Relaxed surfaces of Hf3ZnO (Cmcm)

Miller indices refer to the conventional cell with roughly a = 3.4 Å, b = 11.1 Å, c = 8.8 Å. A slab's termination, or an adsorbate's site, needn't be the most stable one. Unless it was free, the lattice is the bulk crystal's, which may come from another functional.

A (130) slab (24 Hf, 8 O and 8 Zn atoms), relaxed in RPBE:
40
Lattice="7.5756 0 0 0 8.8824 0 0 0 23.773" pbc="T T F"
Zn 2.034 6.662 7.488
Hf 7.428 4.827 7.949
Hf 4.771 6.662 7.946
Hf 7.428 8.496 7.949
O 5.249 0.02 8.009
O 5.249 4.421 8.009
Zn 0.843 2.221 8.125
Hf 3.068 0.482 8.493
Hf 3.068 3.959 8.493
Hf 5.643 2.221 8.646
Zn 7.468 6.662 9.982
Hf 2.702 6.662 10.287
Hf 5.292 4.833 10.379
Hf 5.292 8.491 10.379
O 3.003 0.043 10.703
Hf 0.774 0.492 10.73
Hf 0.774 3.95 10.73
O 3.003 4.399 10.703
Hf 3.506 2.221 11.079
Zn 6.25 2.221 11.315
Zn 5.095 6.662 12.458
Hf 0.263 6.662 12.694
Hf 2.995 4.933 13.043
Hf 2.995 8.391 13.043
O 0.767 4.484 13.07
O 0.767 8.84 13.07
Hf 6.053 0.392 13.394
Hf 6.053 4.05 13.394
Hf 1.067 2.221 13.486
Zn 3.877 2.221 13.791
Hf 5.702 6.662 15.127
Hf 0.701 4.923 15.28
Hf 0.701 8.401 15.28
Zn 2.926 6.662 15.648
Hf 3.917 0.386 15.824
Hf 6.574 2.221 15.827
Hf 3.917 4.055 15.824
O 6.096 4.461 15.764
O 6.096 8.862 15.764
Zn 1.736 2.221 16.285

A (130) slab with H added as an adsorbate (1 H, 24 Hf, 8 O and 8 Zn atoms), relaxed in RPBE with the first 20 atoms held:
41
Lattice="7.5756 0 0 0 8.8824 0 0 0 23.773" pbc="T T F"
Zn 2.034 6.662 6.238
Hf 7.428 4.827 6.699
Hf 4.771 6.662 6.696
Hf 7.428 8.496 6.699
O 5.249 0.02 6.759
O 5.249 4.421 6.759
Zn 0.843 2.221 6.875
Hf 3.068 0.482 7.243
Hf 3.068 3.959 7.243
Hf 5.643 2.221 7.396
Zn 7.468 6.662 8.732
Hf 2.702 6.662 9.037
Hf 5.292 4.833 9.129
Hf 5.292 8.491 9.129
O 3.003 0.043 9.453
Hf 0.774 0.492 9.48
Hf 0.774 3.95 9.48
O 3.003 4.399 9.453
Hf 3.506 2.221 9.829
Zn 6.25 2.221 10.065
Zn 5.096 6.662 11.211
Hf 0.263 6.662 11.453
O 0.766 4.485 11.822
Hf 2.998 4.931 11.793
Hf 2.998 8.393 11.794
O 0.766 8.839 11.822
Hf 6.053 0.388 12.142
Hf 6.053 4.053 12.142
Hf 1.084 2.221 12.209
Zn 3.878 2.221 12.526
Hf 5.695 6.662 13.888
Hf 0.707 4.902 14.033
Hf 0.707 8.422 14.033
Zn 2.922 6.662 14.41
O 6.115 4.48 14.509
O 6.115 8.845 14.509
Hf 3.926 0.416 14.594
Hf 6.56 2.221 14.567
Hf 3.926 4.025 14.594
Zn 1.711 2.221 14.961
H 4.743 2.221 15.541

A (130) slab with H added as an adsorbate (1 H, 24 Hf, 8 O and 8 Zn atoms), relaxed in RPBE with the first 20 atoms held:
41
Lattice="7.5756 0 0 0 8.8824 0 0 0 23.773" pbc="T T F"
Zn 2.034 6.662 6.238
Hf 7.428 4.827 6.699
Hf 4.771 6.662 6.696
Hf 7.428 8.496 6.699
O 5.249 0.02 6.759
O 5.249 4.421 6.759
Zn 0.843 2.221 6.875
Hf 3.068 0.482 7.243
Hf 3.068 3.959 7.243
Hf 5.643 2.221 7.396
Zn 7.468 6.662 8.732
Hf 2.702 6.662 9.037
Hf 5.292 4.833 9.129
Hf 5.292 8.491 9.129
O 3.003 0.043 9.453
Hf 0.774 0.492 9.48
Hf 0.774 3.95 9.48
O 3.003 4.399 9.453
Hf 3.506 2.221 9.829
Zn 6.25 2.221 10.065
Zn 5.105 6.662 11.235
Hf 0.27 6.662 11.446
O 0.771 4.487 11.837
Hf 2.992 4.923 11.774
Hf 2.992 8.401 11.774
O 0.771 8.836 11.837
Hf 6.055 0.388 12.155
Hf 1.065 2.221 12.223
Hf 6.055 4.053 12.155
Zn 3.87 2.221 12.533
Hf 5.736 6.662 13.924
Hf 0.712 4.938 14.041
Hf 0.712 8.386 14.041
Zn 2.957 6.662 14.328
O 6.063 0.042 14.515
O 6.063 4.4 14.515
Hf 3.899 0.384 14.567
Hf 6.594 2.221 14.587
Hf 3.899 4.057 14.567
Zn 1.752 2.221 15.02
H 7.53 6.662 15.01
